Relaxed structures from a DFT study of a Ge dangling bond (backed by three Ge) near the interface of SiO2 on Ge(001)

They can include metastable forms and reference structures, such as a clean host or a free molecule. Learned potentials proposed many of the starting structures, and made any amorphous part.

A reaction's end (Ge96H5O71Si30, net moment 1 μB), relaxed in r2SCAN:
202
Lattice="11.3532 0 0 0 11.3532 0 -0.0758 -0.4005 28.642" pbc="T T T"
O 11.332 5.675 0.354
O 5.632 11.203 0.368
Ge 9.802 10.105 0.632
Ge 6.929 6.858 0.788
Ge 10.261 4.367 0.89
Ge 6.685 1.105 1.041
Ge 3.638 3.685 1.034
Ge 4.498 10.032 1.045
Ge 1.994 1.84 1.091
Ge 1.126 6.783 1.127
Ge 11.162 8.57 2.139
Ge 8.427 5.467 2.154
Ge 0.053 2.734 2.295
Ge 5.656 8.33 2.307
Ge 8.431 11.273 2.273
Ge 5.457 2.727 2.351
Ge 2.705 5.465 2.414
Ge 2.85 11.288 2.362
Ge 9.817 7.019 3.579
Ge 1.326 9.832 3.633
Ge 9.897 1.324 3.654
Ge 7.022 4.109 3.651
Ge 4.193 6.934 3.698
Ge 7.093 9.772 3.714
Ge 4.222 1.268 3.87
Ge 1.323 4.114 3.873
Ge 8.458 2.718 5.084
Ge 5.639 5.54 5.107
Ge 11.225 5.618 5.106
Ge 2.752 8.392 5.062
Ge 8.48 8.363 5.13
Ge 11.3 11.245 5.093
Ge 2.777 2.694 5.233
Ge 5.67 11.18 5.171
Ge 7.081 1.286 6.545
Ge 9.839 4.168 6.523
Ge 1.352 6.988 6.523
Ge 7.037 6.964 6.536
Ge 4.176 9.783 6.527
Ge 9.903 9.804 6.525
Ge 1.334 1.278 6.578
Ge 4.23 4.138 6.566
Ge 11.277 2.745 7.936
Ge 2.782 5.558 7.946
Ge 5.606 8.372 7.936
Ge 5.647 2.706 7.964
Ge 8.444 5.561 7.972
Ge 11.322 8.409 7.964
Ge 2.773 11.216 7.961
Ge 8.489 11.219 7.951
Ge 7.036 9.797 9.341
Ge 4.207 1.282 9.368
Ge 9.887 1.313 9.354
Ge 1.371 4.125 9.374
Ge 7.047 4.133 9.394
Ge 4.198 6.971 9.37
Ge 9.902 6.972 9.37
Ge 1.363 9.829 9.407
Ge 5.628 -0.142 10.771
Ge 11.294 -0.069 10.8
Ge 2.787 2.69 10.805
Ge 8.478 2.704 10.785
Ge 5.609 5.547 10.792
Ge 11.322 5.55 10.796
Ge 2.804 8.407 10.783
Ge 8.478 8.41 10.76
Ge 7.057 1.268 12.176
Ge 4.209 4.117 12.22
Ge 9.928 4.082 12.202
Ge 1.392 7.005 12.186
Ge 7.073 6.97 12.158
Ge 4.226 9.803 12.22
Ge 9.846 9.881 12.189
Ge 1.371 1.287 12.278
Ge 8.461 5.5 13.536
Ge 11.306 8.482 13.529
Ge 5.646 2.651 13.595
Ge 2.819 5.603 13.617
Ge 5.671 8.388 13.603
Ge 2.778 -0.184 13.684
Ge 8.426 -0.096 13.687
Ge -0.029 2.72 13.729
Ge 9.881 6.992 14.816
Ge 4.169 1.3 15.04
Ge 7.09 4.059 14.973
Ge 4.262 7.027 15.025
Ge 1.342 4.296 15.089
Ge 1.372 9.734 15.137
Ge 6.971 9.827 15.106
Ge 9.853 1.298 15.151
Ge 3.055 3.068 16.296
Ge 5.526 5.348 16.309
Ge 0.257 6.177 16.289
Ge 8.661 8.495 16.252
Ge 8.777 3.061 16.437
Ge 5.504 -0.111 16.514
Ge 11.019 10.932 16.49
H 9.861 4.119 16.608
O 9.957 9.555 16.782
O 4.246 4.257 16.874
Ge 1.737 8.053 16.902
O 6.593 0.992 17.368
H 3.12 7.628 17.373
O 6.536 5.695 17.745
O 2.456 2.37 17.823
O 10.67 5.917 17.798
O 8.248 7.754 17.793
O 4.575 10.399 17.796
O 8.339 2.706 18.127
H 1.034 8.763 18.052
O 11.283 -0.043 18.216
O 5.663 8.045 18.181
Si 6.95 7.09 18.469
Si 6.992 1.95 18.611
O 1.201 4.499 18.737
Si 5.132 9.372 18.928
O 5.834 3.01 18.956
Si 2.193 3.292 19.121
Si 0.037 5.52 19.189
O 8.897 10.655 19.29
Si 10.501 10.735 19.521
O 3.53 3.993 19.666
O 6.37 9.998 19.733
O 0.685 6.838 19.878
O 10.931 9.229 19.93
O 7.195 1.119 19.975
O 3.99 8.918 19.96
Si 5.043 3.774 20.118
O 7.308 6.991 20.068
O 10.343 4.799 20.157
Si 7.589 10.925 20.194
O 1.601 2.403 20.335
O 5.586 5.243 20.439
O 10.825 0.361 20.766
Si 0.404 8.158 20.776
Si 6.869 5.867 21.163
O 9.471 2.564 21.286
O 8.016 4.746 21.322
Si 3.33 8.4 21.333
O 1.782 8.857 21.268
Si 9.514 4.176 21.381
O 3.32 6.773 21.449
O 5.097 2.992 21.537
O 1.641 4.541 21.836
O 7.864 10.642 21.754
Si 10.421 1.407 21.919
Si 1.598 2.893 21.884
O 11.007 7.647 22.125
Si 2.64 5.688 22.456
O 0.348 2.15 22.563
O 4.107 9.082 22.582
O 2.873 2.427 22.745
O 6.457 6.372 22.659
O 10.27 4.568 22.763
Si 4.242 3.276 22.884
O 9.675 0.61 23.116
O 3.853 4.838 23.128
Si 8.169 0.038 23.155
O 7.172 1.291 23.372
O 4.846 0.138 23.529
O 1.747 6.573 23.479
Si 0.34 7.389 23.577
Si 4.303 10.014 23.894
O 5.098 2.723 24.117
Si 5.787 1.268 24.2
Si 9.889 5.138 24.22
O 8.304 5.35 24.17
Si 7.021 6.302 24.19
O 0.6 8.833 24.24
O 7.916 10.341 24.351
O 10.674 6.525 24.477
O 7.479 7.79 24.581
O 2.864 10.216 24.588
O 5.432 9.379 24.882
Si 7.03 9.235 25.125
Si 1.605 9.509 25.296
O 10.203 4.126 25.444
O 6.09 5.695 25.394
O 6.072 0.993 25.777
O 8.275 2.427 26.056
O 2.205 8.335 26.237
O 0.766 10.573 26.193
Si 9.173 3.665 26.606
H 9.611 7.978 26.596
Si 6.854 2.031 26.747
O 7.441 9.3 26.702
Si 6.501 4.953 26.799
O 5.98 3.413 26.851
O 8.132 4.888 26.952
Si 8.608 8.523 27.536
Si 2.43 8.352 27.831
Si 0.787 10.854 27.793
O 9.908 3.205 27.961
O 1.653 0.839 28.064
O 5.904 5.729 28.101
O 7.2 1.431 28.19
H 3.907 3.632 28.238
O 3.935 8.795 28.2
O 2.051 6.906 28.405
O 10.722 -0.33 28.547
O 8.037 7.39 28.516
O 1.446 9.505 28.466

A reaction's end (Ge96H3O71Si30, net moment 1 μB), relaxed in r2SCAN:
200
Lattice="11.3532 0 0 0 11.3532 0 -0.0758 -0.4005 28.642" pbc="T T T"
O 11.337 5.695 0.37
O 5.643 11.214 0.373
Ge 9.823 10.113 0.639
Ge 6.932 6.862 0.805
Ge 10.27 4.376 0.886
Ge 3.643 3.691 1.049
Ge 4.507 10.043 1.048
Ge 6.695 1.115 1.052
Ge 2 1.845 1.102
Ge 1.136 6.791 1.151
Ge 8.43 5.464 2.162
Ge 11.169 8.578 2.156
Ge 0.052 2.738 2.298
Ge 5.65 8.333 2.318
Ge 8.438 11.273 2.278
Ge 5.459 2.728 2.366
Ge 2.706 5.464 2.435
Ge 2.856 11.292 2.372
Ge 9.816 7.022 3.586
Ge 1.329 9.839 3.649
Ge 9.896 1.328 3.664
Ge 7.023 4.112 3.665
Ge 4.188 6.939 3.716
Ge 7.093 9.774 3.721
Ge 4.223 1.27 3.883
Ge 1.319 4.112 3.886
Ge 8.455 2.718 5.099
Ge 5.636 5.542 5.121
Ge 11.22 5.618 5.117
Ge 2.744 8.395 5.083
Ge 8.476 8.363 5.139
Ge 11.297 11.248 5.107
Ge 2.773 2.692 5.246
Ge 5.668 11.18 5.182
Ge 9.834 4.171 6.536
Ge 1.336 6.99 6.543
Ge 4.173 9.784 6.542
Ge 9.895 9.805 6.538
Ge 1.331 1.278 6.594
Ge 7.074 1.286 6.561
Ge 4.223 4.138 6.579
Ge 7.034 6.965 6.55
Ge 11.271 2.747 7.947
Ge 5.599 8.371 7.949
Ge 5.637 2.704 7.981
Ge 2.774 5.562 7.957
Ge 8.435 5.558 7.987
Ge 11.298 8.405 7.988
Ge 2.765 11.21 7.976
Ge 8.478 11.216 7.966
Ge 4.197 1.277 9.385
Ge 9.881 1.313 9.361
Ge 1.36 4.133 9.384
Ge 7.041 4.131 9.41
Ge 4.196 6.968 9.383
Ge 9.868 6.972 9.406
Ge 1.355 9.819 9.419
Ge 7.021 9.795 9.361
Ge 5.612 -0.151 10.796
Ge 11.284 -0.074 10.801
Ge 2.777 2.696 10.805
Ge 8.468 2.694 10.794
Ge 5.604 5.546 10.808
Ge 11.305 5.55 10.812
Ge 2.799 8.399 10.796
Ge 8.43 8.404 10.806
Ge 7.049 1.26 12.192
Ge 4.21 4.106 12.222
Ge 9.901 4.084 12.215
Ge 1.388 6.997 12.198
Ge 7.008 6.98 12.233
Ge 9.828 9.886 12.193
Ge 1.356 1.297 12.264
Ge 4.196 9.804 12.25
Ge 11.307 8.496 13.516
Ge 5.654 2.654 13.605
Ge 8.451 5.51 13.559
Ge 2.796 5.552 13.609
Ge 2.752 -0.157 13.679
Ge 8.411 -0.107 13.704
Ge 11.297 2.695 13.717
Ge 5.585 8.388 13.701
Ge 9.916 6.992 14.81
Ge 4.188 1.281 15.038
Ge 7.088 4.065 15
Ge 1.338 4.223 15.078
Ge 4.154 6.976 15.123
Ge 1.374 9.755 15.134
Ge 6.982 9.802 15.146
Ge 9.854 1.275 15.165
Ge 0.366 6.186 16.214
Ge 3.053 3.018 16.301
Ge 5.501 5.311 16.333
Ge 8.7 8.468 16.269
Ge 8.8 3.066 16.435
Ge 2.256 7.857 16.425
Ge 5.532 -0.106 16.53
Ge 11.025 10.914 16.507
H 9.879 4.135 16.592
O 9.974 9.536 16.833
O 4.231 4.209 16.897
O 6.629 0.996 17.376
O 2.449 2.337 17.832
O 6.483 5.689 17.777
O 10.84 6.049 17.763
O 8.276 7.671 17.778
O 4.584 10.432 17.818
O 8.374 2.718 18.13
O 5.704 8.095 18.121
O 11.288 -0.002 18.215
Si 6.941 7.09 18.457
Si 7.041 1.947 18.621
O 1.26 4.51 18.726
Si 5.16 9.386 18.923
O 5.875 2.99 18.986
Si 2.213 3.275 19.124
Si 0.141 5.585 19.165
O 8.941 10.594 19.329
Si 10.546 10.739 19.526
O 3.561 3.935 19.689
O 6.395 10.011 19.732
O 0.82 6.874 19.878
O 11.059 9.25 19.886
O 7.276 1.111 19.978
O 4.042 8.885 19.958
Si 5.076 3.747 20.145
O 10.392 4.902 20.109
O 7.265 7.027 20.062
Si 7.628 10.909 20.21
O 1.586 2.412 20.338
O 5.601 5.223 20.455
O 10.843 0.369 20.774
Si 0.497 8.187 20.77
O 9.546 2.625 21.213
Si 6.88 5.881 21.154
Si 9.571 4.239 21.323
O 8.066 4.797 21.277
O 1.857 8.885 21.311
Si 3.397 8.4 21.35
O 3.369 6.775 21.474
O 5.14 2.983 21.573
O 1.671 4.552 21.835
O 7.866 10.638 21.778
Si 10.439 1.45 21.897
Si 1.613 2.904 21.886
O 11.061 7.674 22.097
Si 2.668 5.693 22.468
O 0.363 2.171 22.574
O 4.191 9.083 22.587
O 2.892 2.428 22.735
O 10.305 4.607 22.725
O 6.476 6.381 22.653
Si 4.259 3.273 22.903
O 9.665 0.678 23.091
O 3.87 4.834 23.148
Si 8.179 0.062 23.162
O 7.168 1.302 23.388
O 1.767 6.579 23.484
O 4.855 0.141 23.564
Si 0.362 7.402 23.562
Si 4.348 10.002 23.912
O 8.322 5.344 24.145
Si 5.794 1.273 24.23
O 5.09 2.722 24.152
Si 9.909 5.149 24.189
Si 7.053 6.315 24.178
O 0.616 8.84 24.243
O 10.679 6.545 24.449
O 7.963 10.366 24.369
O 7.534 7.801 24.557
O 2.903 10.171 24.6
O 5.486 9.381 24.897
Si 7.086 9.239 25.125
Si 1.626 9.495 25.305
O 10.223 4.136 25.413
O 6.121 5.722 25.389
O 6.094 1.004 25.805
O 8.297 2.442 26.064
O 0.801 10.575 26.197
O 2.199 8.314 26.255
Si 9.201 3.687 26.59
H 9.639 7.921 26.632
O 7.493 9.283 26.703
Si 6.879 2.052 26.762
Si 6.532 4.978 26.793
O 6.01 3.438 26.854
O 8.163 4.913 26.938
Si 8.644 8.505 27.556
Si 2.441 8.353 27.846
Si 0.807 10.857 27.797
O 9.944 3.233 27.944
O 1.673 0.841 28.073
O 5.93 5.755 28.091
O 7.217 1.461 28.212
O 3.945 8.814 28.196
H 3.918 3.644 28.255
O 2.081 6.911 28.443
O 10.738 -0.322 28.546
O 1.455 9.506 28.477
O 8.053 7.413 28.571

A reaction's end (Ge96H5O71Si30, net moment 1 μB), relaxed in HSE06:
202
Lattice="11.3532 0 0 0 11.3532 0 -0.0758 -0.4005 28.642" pbc="T T T"
O 11.309 5.699 0.381
O 5.622 11.207 0.38
Ge 9.824 10.106 0.625
Ge 6.915 6.86 0.795
Ge 10.255 4.375 0.883
Ge 6.676 1.106 1.042
Ge 3.632 3.681 1.047
Ge 4.494 10.033 1.047
Ge 1.986 1.839 1.098
Ge 1.121 6.787 1.136
Ge 11.159 8.572 2.149
Ge 8.414 5.462 2.154
Ge 0.038 2.734 2.292
Ge 5.635 8.322 2.318
Ge 8.427 11.264 2.26
Ge 5.445 2.715 2.365
Ge 2.692 5.46 2.423
Ge 2.84 11.283 2.365
Ge 9.802 7.017 3.577
Ge 1.314 9.833 3.644
Ge 9.879 1.321 3.651
Ge 7.008 4.106 3.656
Ge 4.17 6.931 3.712
Ge 7.082 9.767 3.711
Ge 4.204 1.26 3.878
Ge 1.305 4.109 3.877
Ge 8.439 2.71 5.087
Ge 5.619 5.532 5.112
Ge 11.203 5.614 5.105
Ge 2.727 8.387 5.076
Ge 8.462 8.356 5.13
Ge 11.278 11.242 5.096
Ge 2.756 2.686 5.236
Ge 5.655 11.169 5.172
Ge 7.057 1.279 6.55
Ge 9.818 4.163 6.523
Ge 1.318 6.982 6.534
Ge 7.017 6.956 6.539
Ge 4.157 9.775 6.531
Ge 9.878 9.798 6.529
Ge 1.313 1.271 6.583
Ge 4.207 4.13 6.57
Ge 11.252 2.738 7.936
Ge 2.755 5.553 7.946
Ge 5.582 8.361 7.938
Ge 5.62 2.694 7.971
Ge 8.417 5.548 7.975
Ge 11.279 8.396 7.979
Ge 2.748 11.2 7.963
Ge 8.459 11.207 7.955
Ge 7 9.787 9.348
Ge 4.178 1.266 9.373
Ge 9.861 1.304 9.35
Ge 1.341 4.124 9.372
Ge 7.022 4.121 9.399
Ge 4.177 6.958 9.372
Ge 9.849 6.963 9.393
Ge 1.336 9.81 9.408
Ge 11.263 -0.085 10.789
Ge 2.756 2.684 10.79
Ge 8.446 2.683 10.784
Ge 5.584 5.535 10.796
Ge 11.284 5.538 10.799
Ge 2.778 8.387 10.783
Ge 8.409 8.394 10.791
Ge 5.59 11.19 10.785
Ge 7.027 1.248 12.182
Ge 4.189 4.09 12.207
Ge 9.88 4.074 12.203
Ge 1.367 6.984 12.185
Ge 6.985 6.972 12.218
Ge 4.17 9.793 12.239
Ge 9.804 9.875 12.179
Ge 1.334 1.288 12.251
Ge 8.425 5.499 13.543
Ge 11.284 8.481 13.498
Ge 5.626 2.637 13.595
Ge 2.773 5.534 13.591
Ge 2.725 -0.168 13.668
Ge 8.388 -0.122 13.692
Ge 11.273 2.683 13.703
Ge 5.561 8.377 13.684
Ge 9.893 6.98 14.793
Ge 4.159 1.265 15.035
Ge 7.061 4.056 14.98
Ge 9.834 1.262 15.149
Ge 1.317 4.205 15.063
Ge 4.134 6.956 15.098
Ge 1.338 9.746 15.114
Ge 6.955 9.789 15.132
Ge 0.34 6.163 16.196
Ge 8.675 8.456 16.25
Ge 3.027 3.004 16.302
Ge 5.474 5.296 16.319
Ge 8.772 3.053 16.41
Ge 2.226 7.838 16.383
Ge 5.507 -0.121 16.526
Ge 10.996 10.901 16.498
H 9.854 4.125 16.56
O 9.922 9.547 16.809
O 4.208 4.193 16.87
O 6.59 0.992 17.366
O 8.256 7.634 17.741
O 2.423 2.345 17.839
O 6.446 5.681 17.76
O 10.834 6.028 17.751
O 4.574 10.409 17.812
O 8.341 2.707 18.098
O 5.702 8.09 18.105
O 11.27 -0.021 18.201
Si 6.925 7.072 18.437
Si 7.019 1.934 18.607
O 1.268 4.529 18.729
Si 5.157 9.37 18.918
O 5.862 2.972 18.999
Si 2.204 3.286 19.129
Si 0.135 5.589 19.157
O 8.939 10.577 19.342
Si 10.541 10.739 19.525
O 3.558 3.93 19.688
O 6.392 9.998 19.72
O 0.8 6.885 19.863
O 11.062 9.261 19.901
O 7.275 1.094 19.954
O 7.255 7.011 20.039
O 4.054 8.842 19.954
O 10.399 4.9 20.111
H 3.558 0.386 20.166
Si 5.068 3.737 20.151
Si 7.619 10.897 20.202
O 1.568 2.437 20.345
O 5.606 5.207 20.456
H 4.025 0.515 20.732
O 10.84 0.386 20.757
Si 0.5 8.19 20.769
Si 6.882 5.877 21.142
O 9.544 2.632 21.213
Si 9.573 4.244 21.322
O 8.074 4.805 21.268
Si 3.4 8.39 21.349
O 1.866 8.881 21.295
O 3.361 6.769 21.5
O 5.119 2.986 21.584
O 7.841 10.639 21.772
Si 10.434 1.453 21.888
Si 1.603 2.91 21.895
O 1.668 4.554 21.858
O 11.076 7.676 22.1
Si 2.661 5.691 22.494
O 0.354 2.168 22.575
O 6.481 6.379 22.639
O 4.189 9.086 22.578
O 2.876 2.429 22.745
O 10.298 4.609 22.726
Si 4.242 3.272 22.915
O 9.652 0.671 23.069
Si 8.168 0.059 23.152
O 3.859 4.83 23.172
O 7.159 1.296 23.39
O 1.761 6.576 23.505
O 4.848 0.141 23.56
Si 0.36 7.402 23.569
Si 4.344 10.002 23.902
O 8.318 5.351 24.14
Si 5.785 1.27 24.23
O 5.078 2.713 24.154
Si 9.902 5.152 24.187
Si 7.048 6.317 24.165
O 0.611 8.839 24.248
O 10.672 6.545 24.446
O 7.959 10.361 24.355
O 7.521 7.802 24.541
O 2.9 10.17 24.586
O 5.483 9.385 24.884
Si 7.082 9.239 25.112
Si 1.627 9.5 25.298
O 10.209 4.139 25.412
O 6.119 5.726 25.376
O 6.085 1.008 25.803
O 8.286 2.443 26.069
O 2.204 8.325 26.247
O 0.806 10.583 26.186
Si 9.188 3.689 26.587
H 9.611 7.886 26.634
O 7.494 9.284 26.684
Si 6.864 2.058 26.758
O 5.998 3.443 26.838
Si 6.521 4.979 26.779
O 8.15 4.914 26.929
Si 8.629 8.502 27.55
Si 2.429 8.351 27.837
Si 0.804 10.859 27.785
O 9.925 3.242 27.942
O 1.659 0.844 28.071
O 5.927 5.752 28.08
O 7.183 1.472 28.21
O 3.93 8.787 28.212
H 3.91 3.632 28.251
O 2.043 6.912 28.418
O 10.734 -0.335 28.528
O 1.454 9.512 28.464
O 8.016 7.447 28.586

A reaction's end (Ge96H5O71Si30, net moment 1 μB), relaxed in HSE06:
202
Lattice="11.3532 0 0 0 11.3532 0 -0.0758 -0.4005 28.642" pbc="T T T"
O 11.303 5.698 0.379
O 5.618 11.203 0.375
Ge 9.822 10.104 0.624
Ge 6.91 6.857 0.794
Ge 10.25 4.372 0.88
Ge 6.672 1.102 1.038
Ge 3.628 3.678 1.044
Ge 4.49 10.03 1.045
Ge 1.982 1.836 1.096
Ge 1.116 6.784 1.134
Ge 11.155 8.57 2.148
Ge 8.409 5.458 2.151
Ge 0.034 2.731 2.288
Ge 5.63 8.319 2.316
Ge 8.422 11.26 2.257
Ge 5.441 2.712 2.362
Ge 2.687 5.457 2.42
Ge 2.835 11.279 2.362
Ge 9.874 1.318 3.648
Ge 9.797 7.014 3.574
Ge 1.309 9.83 3.642
Ge 7.002 4.103 3.652
Ge 4.164 6.928 3.709
Ge 7.077 9.764 3.708
Ge 4.199 1.257 3.875
Ge 1.3 4.106 3.874
Ge 8.433 2.707 5.083
Ge 5.613 5.529 5.108
Ge 11.198 5.611 5.102
Ge 2.72 8.384 5.073
Ge 8.457 8.352 5.127
Ge 11.272 11.239 5.093
Ge 2.751 2.683 5.233
Ge 5.649 11.166 5.168
Ge 7.051 1.276 6.546
Ge 9.812 4.16 6.518
Ge 1.312 6.979 6.531
Ge 7.011 6.953 6.535
Ge 4.151 9.771 6.526
Ge 9.872 9.795 6.525
Ge 1.307 1.268 6.579
Ge 4.201 4.126 6.567
Ge 11.246 2.735 7.931
Ge 2.749 5.549 7.942
Ge 5.575 8.358 7.933
Ge 5.613 2.69 7.967
Ge 8.411 5.544 7.969
Ge 11.272 8.393 7.976
Ge 2.741 11.196 7.958
Ge 8.453 11.204 7.952
Ge 9.854 1.303 9.345
Ge 6.992 9.784 9.344
Ge 4.171 1.261 9.368
Ge 1.334 4.119 9.367
Ge 7.017 4.118 9.394
Ge 4.171 6.955 9.368
Ge 9.839 6.959 9.39
Ge 1.33 9.807 9.403
Ge 11.257 -0.086 10.783
Ge 2.749 2.676 10.784
Ge 8.439 2.679 10.781
Ge 5.581 5.531 10.791
Ge 11.275 5.533 10.794
Ge 2.771 8.383 10.777
Ge 8.398 8.39 10.787
Ge 5.583 11.187 10.783
Ge 7.019 1.244 12.18
Ge 1.329 1.283 12.248
Ge 4.184 4.082 12.194
Ge 9.872 4.07 12.199
Ge 1.358 6.977 12.176
Ge 6.977 6.97 12.219
Ge 4.163 9.788 12.234
Ge 9.794 9.873 12.168
Ge 8.423 5.5 13.542
Ge 11.271 8.483 13.482
Ge 5.619 2.635 13.593
Ge 2.774 5.521 13.572
Ge 2.719 -0.175 13.665
Ge 8.38 -0.127 13.688
Ge 11.267 2.68 13.699
Ge 5.547 8.37 13.685
Ge 9.897 6.979 14.79
Ge 4.153 1.26 15.033
Ge 7.053 4.058 14.978
Ge 9.825 1.261 15.146
Ge 1.314 4.206 15.051
Ge 4.112 6.938 15.086
Ge 1.309 9.747 15.096
Ge 6.946 9.782 15.13
Ge 0.349 6.169 16.189
Ge 8.669 8.45 16.246
Ge 3.016 2.999 16.295
Ge 5.46 5.294 16.317
Ge 2.206 7.839 16.332
Ge 8.766 3.055 16.407
Ge 5.509 -0.119 16.526
Ge 10.984 10.9 16.497
H 9.851 4.124 16.554
O 9.91 9.546 16.813
O 4.202 4.183 16.864
O 6.596 0.996 17.358
O 10.844 6.037 17.747
O 8.242 7.625 17.734
O 2.41 2.341 17.831
O 6.425 5.681 17.763
H 2.499 8.17 17.793
O 4.581 10.423 17.822
O 8.343 2.71 18.097
O 5.689 8.091 18.11
O 11.268 -0.023 18.198
Si 6.912 7.071 18.436
Si 7.022 1.935 18.604
O 1.256 4.518 18.735
Si 5.157 9.377 18.924
O 5.863 2.97 18.997
Si 2.202 3.28 19.125
Si 0.13 5.588 19.157
O 8.943 10.575 19.343
Si 10.544 10.739 19.525
O 3.558 3.933 19.667
O 6.399 9.994 19.722
O 7.277 1.093 19.949
O 0.795 6.878 19.872
O 11.068 9.261 19.898
O 7.247 7.008 20.037
O 4.056 8.865 19.969
Si 5.063 3.734 20.146
O 10.385 4.903 20.103
Si 7.624 10.897 20.203
O 1.587 2.424 20.348
H 3.782 0.458 20.451
O 5.599 5.201 20.461
O 10.842 0.387 20.756
Si 0.497 8.187 20.772
Si 6.876 5.875 21.143
O 9.541 2.633 21.21
Si 9.568 4.244 21.319
O 8.067 4.803 21.271
O 1.863 8.877 21.301
Si 3.398 8.392 21.357
O 3.364 6.771 21.497
O 5.1 2.976 21.574
O 1.671 4.551 21.849
O 7.846 10.64 21.773
Si 10.432 1.454 21.886
Si 1.605 2.907 21.896
O 11.067 7.68 22.102
Si 2.662 5.69 22.487
O 0.35 2.172 22.571
O 6.478 6.382 22.638
O 4.184 9.083 22.59
O 10.296 4.611 22.721
O 2.87 2.428 22.76
Si 4.239 3.269 22.913
O 9.653 0.672 23.069
Si 8.169 0.059 23.153
O 3.859 4.829 23.167
O 7.16 1.295 23.388
O 1.759 6.575 23.496
O 4.846 0.143 23.561
Si 0.359 7.402 23.567
Si 4.341 10.006 23.91
O 5.084 2.717 24.148
O 8.317 5.355 24.137
Si 5.786 1.271 24.227
Si 9.9 5.152 24.184
Si 7.045 6.318 24.164
O 0.612 8.839 24.245
O 10.673 6.543 24.447
O 7.96 10.362 24.356
O 7.516 7.804 24.542
O 2.897 10.175 24.593
O 5.482 9.39 24.891
Si 7.08 9.241 25.114
Si 1.623 9.5 25.299
O 10.205 4.137 25.407
O 6.116 5.725 25.373
O 6.083 1.008 25.801
O 8.283 2.442 26.066
O 2.2 8.323 26.245
O 0.798 10.58 26.187
Si 9.185 3.688 26.583
H 9.606 7.878 26.634
O 7.495 9.285 26.686
Si 6.861 2.058 26.757
O 5.995 3.442 26.838
Si 6.519 4.979 26.776
O 8.148 4.913 26.926
Si 8.627 8.498 27.55
Si 2.425 8.348 27.836
Si 0.8 10.857 27.785
O 9.922 3.24 27.938
O 1.657 0.841 28.068
O 5.924 5.752 28.076
O 7.181 1.47 28.208
H 3.907 3.629 28.248
O 3.926 8.783 28.211
O 2.038 6.909 28.416
O 10.732 -0.335 28.531
O 1.451 9.509 28.463
O 8.012 7.447 28.589
